Relaxed structures from a DFT study of Al on Si's site next to interstitial H in Si3N4 (P63/m)

They can include metastable forms and reference structures, such as a clean host or a free molecule. Learned potentials proposed many of the starting structures, and made any amorphous part.

A periodic cell (AlHN96Si71), relaxed in HSE06:
169
Lattice="0 -13.1593 0 11.3963 -6.5797 0 -3.7988 6.5797 11.6104" pbc="T T T"
N 8.614 -15.326 0.727
Si 5.389 -14.681 0.725
Si 10.019 -14.317 0.727
N 5.206 -12.957 0.722
N 1.365 -11.196 0.723
N 8.976 -11.191 0.732
Si -0.216 -10.49 0.724
Si 7.387 -10.508 0.715
N -0.004 -8.778 0.716
N 4.814 -8.761 0.723
Si 1.586 -8.105 0.722
Si 9.209 -8.083 0.71
Si 6.189 -7.701 0.704
N 1.411 -6.379 0.724
N 9.015 -6.37 0.721
N 5.174 -4.571 0.709
Si 3.586 -3.898 0.721
N 1.026 -2.18 0.718
N 3.795 -2.185 0.727
Si 2.42 -1.149 0.723
N 7.597 -8.771 0.765
N 6.209 -6.731 2.087
N 10.376 -17.567 2.177
Si 7.812 -15.818 2.181
N 6.226 -15.12 2.178
N 2.382 -13.369 2.177
N 10.004 -13.372 2.177
Si 5.165 -12.012 2.173
Si 9.822 -11.657 2.176
Si 2.201 -11.645 2.174
N 3.79 -10.98 2.157
N 6.589 -11.005 2.175
Si 3.997 -9.26 2.185
N 2.409 -8.562 2.168
N 10.049 -8.533 2.166
Si 1.391 -5.435 2.177
Si 8.967 -5.417 2.173
Si 6.012 -5.046 2.157
N 0.008 -4.393 2.176
N 2.786 -4.407 2.176
N 7.604 -4.367 2.18
Si 0.23 -2.683 2.169
H 7.612 -8.786 2.447
N 7.669 -8.828 3.498
N 8.616 -15.312 3.63
Si 5.388 -14.678 3.628
Si 10.027 -14.314 3.633
N 5.204 -12.953 3.628
N 1.368 -11.196 3.626
N 8.985 -11.241 3.635
Si 7.401 -10.582 3.639
Si -0.214 -10.49 3.628
N 0.001 -8.778 3.629
N 4.754 -8.803 3.632
Si 1.594 -8.109 3.63
Si 9.273 -8.071 3.637
N 1.418 -6.382 3.629
N 9.009 -6.372 3.631
N 5.183 -4.608 3.63
Si 3.6 -3.913 3.629
N 1.021 -2.181 3.627
N 3.8 -2.195 3.629
Si 2.421 -1.157 3.626
Al 6.151 -7.658 3.653
Si 5.163 -12.011 5.083
Si 2.2 -11.645 5.079
N 3.788 -10.982 5.099
N 6.583 -10.998 5.084
Si 3.996 -9.262 5.078
N 2.408 -8.562 5.091
N -1.391 -6.793 5.089
Si 1.392 -5.436 5.081
Si 8.965 -5.416 5.087
Si -1.574 -5.078 5.092
Si 6.012 -5.037 5.106
N 0.009 -4.396 5.08
N 2.786 -4.406 5.082
N 7.605 -4.361 5.081
Si 0.228 -2.687 5.082
Si 7.813 -2.655 5.08
N -1.36 -1.973 5.089
N 6.225 -1.96 5.08
N 2.381 -0.209 5.074
N -1.021 2.173 5.079
N 6.21 -6.717 5.186
N 8.614 -15.322 6.535
N 5.208 -12.956 6.533
N 1.365 -11.196 6.529
N 8.972 -11.191 6.53
Si -0.216 -10.49 6.532
Si 7.388 -10.484 6.534
N -0.003 -8.778 6.543
N 4.815 -8.76 6.535
N 7.594 -8.769 6.483
Si 1.587 -8.105 6.537
Si 9.184 -8.093 6.534
Si -1.375 -7.737 6.54
Si 6.205 -7.712 6.548
N 1.411 -6.379 6.534
N 9.016 -6.372 6.534
Si 3.585 -3.897 6.536
N 1.02 -2.178 6.532
N 3.793 -2.184 6.533
Si 5.387 -1.521 6.531
Si 2.415 -1.149 6.526
N 5.175 -4.563 6.553
Si 5.175 -12.005 7.981
N 3.796 -10.968 7.988
N 6.578 -10.983 7.98
Si 4.011 -9.252 7.983
N 2.424 -8.552 7.987
N -1.406 -6.782 7.986
N 6.182 -6.782 8.011
Si 1.378 -5.428 7.982
Si -1.592 -5.061 7.985
Si 6.004 -5.057 7.989
N -0.002 -4.389 7.98
N 2.776 -4.403 7.985
N 7.597 -4.387 7.986
Si 0.208 -2.676 7.981
Si 7.808 -2.673 7.981
N -1.378 -1.973 7.979
N 6.224 -1.967 7.982
N 2.386 -0.203 7.973
Si -2.42 1.154 7.986
Si 2.205 1.522 7.979
N -1.023 2.176 7.984
Si 7.383 -10.485 9.432
N -0.002 -8.77 9.438
N 4.816 -8.757 9.439
N 7.594 -8.772 9.424
Si 1.591 -8.101 9.436
Si -1.379 -7.731 9.435
Si 6.213 -7.733 9.445
N 1.407 -6.376 9.433
N -2.43 -4.61 9.433
N 5.17 -4.606 9.443
Si 3.586 -3.906 9.432
N 1.015 -2.177 9.429
N 3.796 -2.191 9.445
Si -2.211 -1.521 9.432
Si 5.388 -1.518 9.428
Si 2.412 -1.152 9.418
N -2.389 0.203 9.434
N 5.208 0.205 9.431
N 1.369 1.975 9.426
Si -0.214 2.675 9.432
N -2.78 4.407 9.431
Si 5.175 -12.002 10.879
N 3.797 -10.966 10.886
N 6.575 -10.984 10.881
Si 4.008 -9.252 10.888
N 2.427 -8.546 10.886
N -1.412 -6.781 10.884
N 6.191 -6.784 10.894
Si 1.371 -5.43 10.883
Si -1.595 -5.059 10.884
Si 6.01 -5.063 10.886
N -0.004 -4.388 10.877
N 2.777 -4.408 10.883
N 7.599 -4.389 10.886
Si 0.209 -2.674 10.884
Si 7.815 -2.678 10.879
N -1.377 -1.974 10.881
N 6.227 -1.972 10.878
N 2.382 -0.2 10.854
Si -2.417 1.15 10.885
Si 2.203 1.527 10.878
N -1.022 2.177 10.883

A periodic cell (AlHN96Si71, charge -2), relaxed in HSE06:
169
Lattice="0 -13.1593 0 11.3963 -6.5797 0 -3.7988 6.5797 11.6104" pbc="T T T"
N 8.616 -15.325 0.718
Si 5.393 -14.667 0.729
Si 10.028 -14.321 0.71
N 5.206 -12.949 0.732
N 1.371 -11.2 0.723
N 8.97 -11.207 0.718
Si -0.212 -10.49 0.699
N 0.006 -8.779 0.701
N 4.817 -8.755 0.735
N 7.604 -8.771 0.693
Si 1.59 -8.106 0.722
Si 9.204 -8.1 0.713
Si 6.227 -7.734 0.737
N 1.418 -6.382 0.723
N 8.998 -6.365 0.712
N 5.172 -4.592 0.715
Si 3.587 -3.903 0.726
N 1.054 -2.206 0.708
N 3.807 -2.191 0.732
Si 2.423 -1.16 0.728
Si 7.386 -10.489 0.777
N 10.367 -17.537 2.148
N 10.065 -8.577 2.083
Si 7.806 -15.821 2.172
N 6.224 -15.113 2.18
N 2.372 -13.374 2.178
N 10.024 -13.389 2.155
Si 5.205 -11.99 2.194
Si 9.817 -11.666 2.159
Si 2.205 -11.649 2.177
N 3.794 -10.972 2.178
N 6.605 -11.004 2.222
Si 4 -9.257 2.183
N 2.408 -8.565 2.173
N 6.143 -6.762 2.167
Si 1.385 -5.438 2.178
Si 8.969 -5.412 2.175
Si 6.002 -5.048 2.171
N 0.015 -4.41 2.164
N 2.79 -4.421 2.176
N 7.584 -4.365 2.15
Si 0.205 -2.687 2.158
N 7.483 -8.764 3.533
N 8.611 -15.32 3.624
Si 5.369 -14.678 3.624
Si 10.024 -14.312 3.622
N 5.135 -12.974 3.621
N 8.985 -11.288 3.589
N 1.341 -11.213 3.619
Si -0.232 -10.488 3.614
N -0.001 -8.779 3.621
N 4.745 -8.718 3.634
Si 1.586 -8.109 3.63
Al 9.178 -8.105 3.623
Si 6.183 -7.735 3.618
N 1.423 -6.386 3.63
N 9.001 -6.282 3.622
N 5.175 -4.589 3.627
Si 3.583 -3.914 3.632
N 1.012 -2.198 3.628
N 3.784 -2.203 3.63
Si 2.397 -1.168 3.629
Si 7.438 -10.456 3.78
Si 5.084 -12.035 5.078
Si 2.159 -11.654 5.079
N 3.728 -10.971 5.08
N 6.437 -11.04 5.082
H 8.279 -9.996 5.079
Si 3.989 -9.261 5.082
N 2.4 -8.56 5.09
N -1.374 -6.798 5.077
N 6.154 -6.769 5.077
Si 1.377 -5.434 5.082
Si 8.97 -5.406 5.065
Si -1.591 -5.063 5.077
Si 6.005 -5.052 5.08
N 0.011 -4.397 5.082
N 2.787 -4.425 5.084
N 7.584 -4.36 5.097
Si 0.199 -2.675 5.101
Si 7.801 -2.656 5.077
N 6.217 -1.953 5.074
N 2.363 -0.218 5.083
N -1.028 2.207 5.084
N -1.329 -1.966 5.173
Si 7.471 -10.453 6.355
N 8.613 -15.315 6.529
N 5.139 -12.973 6.535
N 1.348 -11.206 6.541
Si -0.223 -10.482 6.537
N 0.001 -8.775 6.549
N 4.798 -8.737 6.524
Si 1.586 -8.101 6.54
Si 9.196 -8.075 6.546
Si -1.371 -7.729 6.533
Si 6.212 -7.72 6.53
N 1.416 -6.378 6.541
N 9.006 -6.343 6.534
N 5.17 -4.595 6.535
Si 3.581 -3.911 6.537
N 3.796 -2.202 6.527
Si 5.378 -1.518 6.526
Si 2.418 -1.163 6.539
N 8.99 -11.303 6.572
N 7.591 -8.711 6.619
N 1.051 -2.21 6.553
N 6.612 -10.971 7.916
Si 5.217 -11.979 7.954
N 3.804 -10.963 7.974
Si 4.017 -9.252 7.976
N 2.425 -8.553 7.99
N -1.366 -6.812 8.004
N 6.161 -6.765 7.987
Si 1.382 -5.427 7.992
Si -1.58 -5.095 8.002
Si 5.999 -5.047 7.986
N 0.004 -4.393 8.003
N 2.787 -4.412 7.996
N 7.591 -4.374 7.991
Si 0.211 -2.677 7.992
Si 7.809 -2.663 7.978
N 6.228 -1.958 7.969
N -1.358 -1.948 8.008
N 2.38 -0.206 7.986
Si -2.428 1.162 7.983
Si 2.216 1.517 7.979
N -1.028 2.185 7.993
Si 7.386 -10.492 9.377
N 7.602 -8.772 9.444
N 4.819 -8.748 9.429
Si 1.597 -8.1 9.441
Si -1.366 -7.749 9.445
Si 6.226 -7.731 9.423
N 1.417 -6.377 9.444
N -2.422 -4.622 9.44
N 5.17 -4.596 9.439
N 1.028 -2.182 9.445
N 3.802 -2.183 9.421
Si -2.207 -1.518 9.44
Si 5.392 -1.501 9.417
Si 2.42 -1.15 9.439
N -2.397 0.209 9.437
N 5.213 0.221 9.412
N 1.376 1.964 9.431
Si -0.207 2.665 9.438
N -2.773 4.403 9.429
N 0.013 -8.785 9.456
Si 3.586 -3.897 9.452
Si 5.184 -12.004 10.871
N 3.8 -10.963 10.871
N 6.584 -10.982 10.854
Si 4.015 -9.252 10.879
N 2.433 -8.544 10.89
N -1.4 -6.789 10.889
N 6.196 -6.784 10.875
Si 1.388 -5.422 10.897
Si -1.589 -5.064 10.886
Si 6.003 -5.059 10.884
N 0.002 -4.389 10.891
N 2.784 -4.401 10.904
N 7.596 -4.386 10.882
Si 0.219 -2.675 10.894
Si 7.809 -2.67 10.88
N -1.365 -1.969 10.889
N 6.235 -1.951 10.852
N 2.385 -0.202 10.888
Si -2.424 1.153 10.887
Si 2.212 1.52 10.884
N -1.016 2.167 10.887

A periodic cell (AlHN96Si71), relaxed in DD-r2SCAN (24.8% exact exchange):
169
Lattice="0 -13.1054 0 11.3496 -6.5527 0 -3.7832 6.5527 11.5686" pbc="T T T"
N 8.577 -15.265 0.724
Si 5.367 -14.618 0.723
Si 9.977 -14.261 0.724
N 5.185 -12.901 0.719
N 1.362 -11.152 0.721
N 8.942 -11.147 0.729
Si 7.36 -10.466 0.712
Si -0.211 -10.448 0.722
N -0.003 -8.742 0.714
N 4.793 -8.726 0.72
Si 1.579 -8.069 0.72
Si 9.171 -8.048 0.708
Si 6.163 -7.672 0.702
N 1.406 -6.351 0.722
N 8.978 -6.342 0.719
N 5.156 -4.554 0.706
Si 3.575 -3.883 0.719
N 1.02 -2.172 0.716
N 3.781 -2.177 0.724
Si 2.409 -1.147 0.721
N 7.567 -8.735 0.762
N 3.775 -10.935 2.15
N 6.184 -6.706 2.08
Si 5.989 -5.028 2.149
N 10.336 -17.494 2.169
Si 7.778 -15.753 2.173
N 6.199 -15.057 2.17
N 2.373 -13.316 2.169
N 9.964 -13.319 2.169
Si 5.146 -11.96 2.165
Si 2.194 -11.6 2.166
Si 9.783 -11.611 2.168
N 6.564 -10.958 2.168
Si 3.979 -9.222 2.177
N 2.398 -8.526 2.16
N 10.006 -8.498 2.158
Si 1.388 -5.411 2.17
Si 8.932 -5.393 2.166
N 0.009 -4.375 2.169
N 2.777 -4.388 2.168
N 7.574 -4.349 2.172
Si 0.227 -2.672 2.162
H 7.579 -8.748 2.446
N 7.638 -8.791 3.49
N 8.579 -15.251 3.617
Si 5.366 -14.616 3.615
Si 9.985 -14.257 3.619
N 5.183 -12.898 3.615
N 1.365 -11.151 3.613
N 8.951 -11.195 3.622
Si 7.373 -10.539 3.626
Si -0.209 -10.447 3.615
N 4.733 -8.768 3.619
N 0.001 -8.742 3.616
Si 1.588 -8.074 3.617
Si 9.235 -8.035 3.624
Al 6.123 -7.628 3.64
N 1.414 -6.354 3.616
N 8.972 -6.344 3.618
N 5.165 -4.59 3.617
Si 3.588 -3.898 3.616
N 1.015 -2.174 3.614
N 3.785 -2.186 3.616
Si 2.41 -1.154 3.613
Si 5.144 -11.96 5.065
Si 2.193 -11.6 5.061
N 6.558 -10.952 5.066
N 3.773 -10.937 5.08
Si 3.978 -9.224 5.059
N 2.397 -8.526 5.072
N -1.384 -6.768 5.071
Si 1.389 -5.412 5.063
Si 8.931 -5.391 5.069
Si -1.566 -5.059 5.074
Si 5.989 -5.019 5.087
N 0.01 -4.378 5.062
N 2.778 -4.388 5.064
N 7.574 -4.344 5.063
Si 0.225 -2.675 5.064
Si 7.779 -2.644 5.061
N -1.355 -1.964 5.07
N 6.198 -1.951 5.061
N 2.372 -0.211 5.056
N -1.014 2.166 5.061
N 6.184 -6.692 5.167
N 8.577 -15.261 6.511
N 5.187 -12.901 6.51
N 1.362 -11.152 6.506
N 8.938 -11.147 6.507
Si -0.211 -10.447 6.509
Si 7.361 -10.442 6.51
N -0.002 -8.742 6.519
N 4.794 -8.725 6.511
N 7.563 -8.733 6.461
Si 1.58 -8.069 6.513
Si 9.146 -8.057 6.51
Si -1.37 -7.707 6.516
Si 6.178 -7.683 6.524
N 1.406 -6.351 6.511
N 8.979 -6.344 6.51
N 5.157 -4.546 6.529
Si 3.574 -3.881 6.513
N 1.015 -2.171 6.509
N 3.778 -2.175 6.509
Si 5.365 -1.512 6.508
Si 2.405 -1.147 6.502
N 2.377 -0.204 7.944
Si 5.156 -11.954 7.952
N 3.781 -10.923 7.959
N 6.554 -10.937 7.951
Si 3.992 -9.214 7.955
N 2.413 -8.516 7.958
N -1.4 -6.757 7.957
N 6.158 -6.757 7.982
Si 1.375 -5.404 7.953
Si -1.584 -5.043 7.957
Si 5.981 -5.039 7.96
N -0.002 -4.371 7.951
N 2.767 -4.384 7.956
N 7.567 -4.369 7.957
Si 0.205 -2.665 7.952
Si 7.774 -2.661 7.952
N -1.374 -1.964 7.951
N 6.197 -1.958 7.954
Si -2.408 1.151 7.957
Si 2.198 1.513 7.95
N -1.016 2.168 7.955
Si 7.356 -10.443 9.398
N -0.001 -8.735 9.404
N 4.795 -8.722 9.405
N 7.564 -8.736 9.39
Si 1.584 -8.065 9.402
Si -1.374 -7.702 9.401
Si 6.186 -7.704 9.411
N 1.402 -6.348 9.399
N -2.418 -4.592 9.399
N 5.152 -4.588 9.409
Si 3.575 -3.891 9.398
N 1.009 -2.169 9.395
N 3.781 -2.182 9.411
Si -2.202 -1.512 9.398
Si 5.365 -1.509 9.394
Si 2.401 -1.15 9.385
N -2.378 0.204 9.401
N 5.187 0.206 9.398
N 1.366 1.965 9.392
Si -0.21 2.664 9.399
N -2.77 4.387 9.397
Si 5.156 -11.951 10.84
N 3.782 -10.921 10.847
N 6.551 -10.937 10.842
Si 3.99 -9.214 10.849
N 2.415 -8.51 10.847
N -1.405 -6.756 10.845
Si 1.368 -5.405 10.843
Si -1.587 -5.041 10.845
Si 5.987 -5.045 10.847
N -0.003 -4.37 10.839
N 2.768 -4.388 10.844
N 7.568 -4.372 10.847
Si 0.206 -2.663 10.845
Si 7.781 -2.666 10.84
N -1.373 -1.964 10.842
N 6.2 -1.962 10.839
N 2.373 -0.202 10.816
Si -2.405 1.147 10.846
Si 2.196 1.518 10.839
N -1.015 2.168 10.844
N 6.166 -6.759 10.854

A periodic cell (AlHN96Si71, charge -2), relaxed in DD-r2SCAN (24.8% exact exchange):
169
Lattice="0 -13.1054 0 11.3496 -6.5527 0 -3.7832 6.5527 11.5686" pbc="T T T"
N 8.578 -15.264 0.715
Si 5.369 -14.605 0.727
Si 9.984 -14.265 0.707
N 5.184 -12.894 0.729
N 1.367 -11.155 0.72
N 8.936 -11.163 0.716
Si -0.209 -10.447 0.696
N 0.005 -8.744 0.698
N 4.795 -8.721 0.731
N 7.572 -8.735 0.691
Si 1.582 -8.07 0.72
Si 9.164 -8.065 0.71
Si 6.199 -7.705 0.733
N 1.412 -6.354 0.72
N 8.96 -6.337 0.709
N 5.153 -4.575 0.712
Si 3.575 -3.888 0.723
N 1.047 -2.199 0.705
N 3.791 -2.182 0.729
Si 2.411 -1.157 0.725
Si 7.359 -10.447 0.774
N 10.326 -17.464 2.14
N 9.982 -13.337 2.148
N 10.022 -8.542 2.074
N 7.553 -4.347 2.142
Si 0.202 -2.676 2.15
Si 7.771 -15.756 2.164
N 6.196 -15.051 2.172
N 2.363 -13.322 2.17
Si 5.185 -11.939 2.186
Si 2.197 -11.604 2.169
Si 9.776 -11.621 2.152
N 6.58 -10.957 2.213
N 3.778 -10.927 2.17
Si 3.981 -9.219 2.175
N 2.396 -8.529 2.164
N 6.117 -6.737 2.158
Si 1.381 -5.414 2.17
Si 8.933 -5.388 2.167
Si 5.978 -5.03 2.163
N 0.014 -4.392 2.157
N 2.78 -4.401 2.168
N 7.452 -8.727 3.523
N 8.574 -15.259 3.611
Si 5.346 -14.616 3.611
Si 9.981 -14.256 3.608
N 5.113 -12.919 3.608
N 1.338 -11.168 3.605
N 8.95 -11.244 3.577
Si -0.228 -10.446 3.601
N -0.001 -8.744 3.607
N 4.724 -8.685 3.621
Si 1.579 -8.074 3.617
Al 9.141 -8.068 3.609
Si 6.156 -7.706 3.604
N 1.417 -6.358 3.617
N 8.963 -6.253 3.608
N 5.155 -4.572 3.613
Si 3.571 -3.899 3.619
N 1.007 -2.192 3.614
N 3.768 -2.194 3.617
Si 2.385 -1.166 3.615
Si 7.41 -10.413 3.767
Si 8.934 -5.382 5.047
Si 5.065 -11.984 5.059
Si 2.151 -11.61 5.06
N 6.411 -10.994 5.064
N 3.713 -10.926 5.061
H 8.24 -9.959 5.061
Si 3.97 -9.223 5.063
N 2.388 -8.524 5.071
N -1.367 -6.775 5.059
N 6.129 -6.744 5.059
Si 1.373 -5.41 5.064
Si -1.582 -5.049 5.058
Si 5.98 -5.034 5.062
N 0.01 -4.38 5.063
N 2.778 -4.406 5.066
N 7.552 -4.343 5.078
Si 0.196 -2.665 5.082
Si 7.766 -2.645 5.059
N 6.189 -1.944 5.055
N 2.353 -0.22 5.064
N -1.022 2.199 5.066
N -1.326 -1.956 5.155
Si 7.442 -10.41 6.331
N 8.575 -15.255 6.505
N 5.118 -12.918 6.511
N 8.955 -11.258 6.547
N 1.344 -11.162 6.517
Si -0.22 -10.441 6.513
N 0.001 -8.74 6.525
N 4.776 -8.703 6.501
Si 1.579 -8.066 6.517
Si 9.157 -8.039 6.522
Si -1.367 -7.701 6.509
Si 6.185 -7.691 6.506
N 1.41 -6.35 6.517
N 8.968 -6.314 6.511
N 5.15 -4.577 6.511
Si 3.569 -3.896 6.514
N 1.044 -2.203 6.529
N 3.78 -2.193 6.503
Si 5.354 -1.509 6.503
Si 2.406 -1.161 6.515
N 7.559 -8.676 6.593
Si 5.196 -11.929 7.925
N 3.788 -10.919 7.945
N 6.586 -10.925 7.888
Si 3.997 -9.214 7.947
Si 7.774 -2.652 7.949
N 6.199 -1.949 7.941
N 2.413 -8.518 7.961
N -1.361 -6.787 7.975
N 6.135 -6.74 7.958
Si 1.378 -5.403 7.963
Si -1.574 -5.077 7.972
Si 5.975 -5.03 7.957
N 0.004 -4.376 7.974
N 2.777 -4.393 7.967
N 7.559 -4.357 7.962
Si 0.207 -2.666 7.962
N -1.355 -1.94 7.979
N 2.37 -0.208 7.956
Si -2.417 1.159 7.954
Si 2.208 1.508 7.95
N -1.022 2.177 7.964
Si 7.359 -10.449 9.342
N 0.012 -8.749 9.421
N 4.797 -8.714 9.395
N 7.57 -8.736 9.409
Si 1.589 -8.064 9.407
Si -1.362 -7.719 9.411
Si 6.198 -7.701 9.389
N 1.41 -6.349 9.41
N -2.41 -4.604 9.405
N 5.151 -4.579 9.405
Si 3.573 -3.882 9.418
N 1.021 -2.174 9.41
N 3.786 -2.174 9.388
Si -2.2 -1.509 9.406
Si 5.369 -1.493 9.383
Si 2.407 -1.148 9.404
N -2.388 0.211 9.402
N 5.19 0.222 9.378
N 1.373 1.955 9.396
Si -0.204 2.653 9.404
N -2.764 4.384 9.395
Si 5.164 -11.953 10.831
N 3.784 -10.918 10.832
N 6.558 -10.936 10.814
Si 3.996 -9.214 10.84
N -1.394 -6.764 10.849
N 6.17 -6.758 10.836
Si -1.582 -5.046 10.846
Si 5.979 -5.041 10.845
N 7.564 -4.368 10.843
Si 7.774 -2.659 10.841
N -1.362 -1.96 10.849
N 6.207 -1.943 10.813
N 2.375 -0.204 10.848
Si -2.412 1.15 10.848
Si 2.204 1.511 10.845
N -1.01 2.159 10.847
N 2.421 -8.508 10.851
Si 1.384 -5.398 10.857
N 0.001 -4.371 10.851
N 2.775 -4.382 10.864
Si 0.214 -2.664 10.854

A periodic cell (AlHN96Si71), relaxed in r2SCAN:
169
Lattice="0 -13.173 0 11.4081 -6.5865 0 -3.8027 6.5865 11.6245" pbc="T T T"
N 8.622 -15.343 0.728
Si 5.394 -14.693 0.726
Si 10.029 -14.334 0.728
N 5.213 -12.968 0.723
N 1.369 -11.209 0.724
N 8.987 -11.204 0.733
Si -0.213 -10.502 0.725
Si 7.398 -10.521 0.716
N -0.003 -8.787 0.717
N 4.818 -8.771 0.724
Si 1.587 -8.111 0.723
Si 9.219 -8.089 0.711
Si 6.194 -7.711 0.706
N 1.413 -6.384 0.725
N 9.026 -6.375 0.722
N 5.182 -4.577 0.709
Si 3.593 -3.903 0.722
N 1.025 -2.183 0.719
N 3.8 -2.188 0.728
Si 2.421 -1.153 0.724
N 7.606 -8.78 0.767
N 6.214 -6.741 2.09
N 10.389 -17.585 2.179
Si 7.818 -15.834 2.183
N 6.231 -15.134 2.181
N 2.384 -13.385 2.179
N 10.015 -13.388 2.179
Si 5.172 -12.022 2.176
Si 2.205 -11.66 2.177
Si 9.834 -11.671 2.178
N 3.794 -10.992 2.16
N 6.598 -11.017 2.179
Si 3.999 -9.269 2.188
N 2.41 -8.569 2.171
N 10.059 -8.541 2.169
Si 1.396 -5.438 2.18
Si 8.979 -5.421 2.176
Si 6.02 -5.055 2.159
N 0.009 -4.398 2.179
N 2.791 -4.411 2.179
N 7.613 -4.372 2.183
Si 0.229 -2.685 2.172
H 7.619 -8.794 2.451
N 7.677 -8.836 3.506
N 8.623 -15.329 3.635
Si 5.394 -14.691 3.633
Si 10.036 -14.331 3.637
N 5.21 -12.965 3.633
N 8.997 -11.253 3.64
N 1.372 -11.209 3.631
Si 7.411 -10.594 3.644
Si -0.21 -10.501 3.633
N 0.001 -8.787 3.633
N 4.757 -8.813 3.636
Si 1.596 -8.115 3.634
Si 9.283 -8.077 3.641
N 1.421 -6.386 3.633
N 9.019 -6.377 3.635
N 5.191 -4.614 3.634
Si 3.607 -3.918 3.633
N 1.021 -2.185 3.632
N 3.804 -2.197 3.633
Si 2.422 -1.16 3.63
Al 6.156 -7.668 3.658
Si 5.171 -12.022 5.089
Si 2.204 -11.66 5.086
N 3.792 -10.993 5.105
N 6.592 -11.009 5.091
Si 3.999 -9.271 5.083
N 2.41 -8.57 5.097
N -1.392 -6.802 5.096
Si 1.396 -5.439 5.087
Si 8.977 -5.419 5.093
Si -1.574 -5.086 5.098
Si 6.02 -5.045 5.112
N 0.01 -4.4 5.087
N 2.792 -4.411 5.088
N 7.613 -4.366 5.087
Si 0.226 -2.689 5.089
Si 7.819 -2.657 5.086
N -1.362 -1.974 5.095
N 6.231 -1.961 5.086
N 2.384 -0.212 5.08
N -1.02 2.176 5.086
N 6.216 -6.726 5.192
N 8.621 -15.339 6.543
N 5.214 -12.968 6.541
N 1.368 -11.209 6.537
N 8.984 -11.204 6.538
Si -0.212 -10.501 6.54
Si 7.399 -10.496 6.541
N 4.819 -8.77 6.543
N 7.602 -8.778 6.491
Si 1.588 -8.11 6.545
Si 9.194 -8.099 6.541
Si -1.378 -7.747 6.548
N 1.414 -6.383 6.542
N 9.026 -6.377 6.542
Si 3.593 -3.902 6.545
N 1.02 -2.181 6.54
N 3.798 -2.186 6.541
Si 5.393 -1.519 6.539
Si 2.417 -1.153 6.534
N -0.002 -8.787 6.551
Si 6.21 -7.722 6.555
N 5.183 -4.569 6.561
Si 5.183 -12.015 7.99
N 3.801 -10.979 7.997
N 6.588 -10.994 7.989
Si 4.013 -9.261 7.993
N 2.426 -8.559 7.997
N -1.408 -6.791 7.996
N 6.189 -6.791 8.02
Si 1.382 -5.432 7.992
Si -1.592 -5.069 7.995
Si 6.012 -5.065 7.999
N -0.002 -4.393 7.989
N 2.781 -4.407 7.995
N 7.606 -4.392 7.996
Si 0.206 -2.678 7.991
Si 7.814 -2.675 7.991
N -1.381 -1.974 7.989
N 6.23 -1.968 7.992
N 2.389 -0.205 7.983
Si -2.42 1.157 7.995
Si 2.209 1.521 7.988
N -1.022 2.179 7.994
Si 7.394 -10.497 9.444
N -0.001 -8.78 9.45
N 7.603 -8.781 9.435
Si 1.592 -8.107 9.447
Si -1.381 -7.741 9.447
N 1.41 -6.381 9.445
N -2.431 -4.616 9.444
Si 3.593 -3.911 9.444
N 1.014 -2.18 9.44
Si -2.213 -1.52 9.444
Si 5.393 -1.516 9.44
Si 2.413 -1.156 9.43
N -2.39 0.205 9.446
N 5.214 0.207 9.443
N 1.373 1.975 9.438
Si -0.211 2.677 9.444
N -2.784 4.411 9.443
N 4.82 -8.767 9.451
Si 6.218 -7.743 9.456
N 5.178 -4.612 9.455
N 3.8 -2.194 9.458
Si 5.183 -12.012 10.893
N 3.802 -10.978 10.899
N 6.585 -10.995 10.894
Si 4.011 -9.261 10.901
N 2.428 -8.554 10.899
N -1.413 -6.791 10.897
N 6.197 -6.793 10.907
Si 1.375 -5.433 10.896
Si -1.595 -5.067 10.897
Si 6.018 -5.071 10.9
N -0.003 -4.393 10.891
N 2.783 -4.412 10.896
N 7.607 -4.394 10.899
Si 0.207 -2.676 10.897
Si 7.821 -2.68 10.893
N -1.379 -1.975 10.894
N 6.233 -1.972 10.891
N 2.385 -0.202 10.868
Si -2.417 1.153 10.899
Si 2.207 1.526 10.891
N -1.02 2.179 10.897
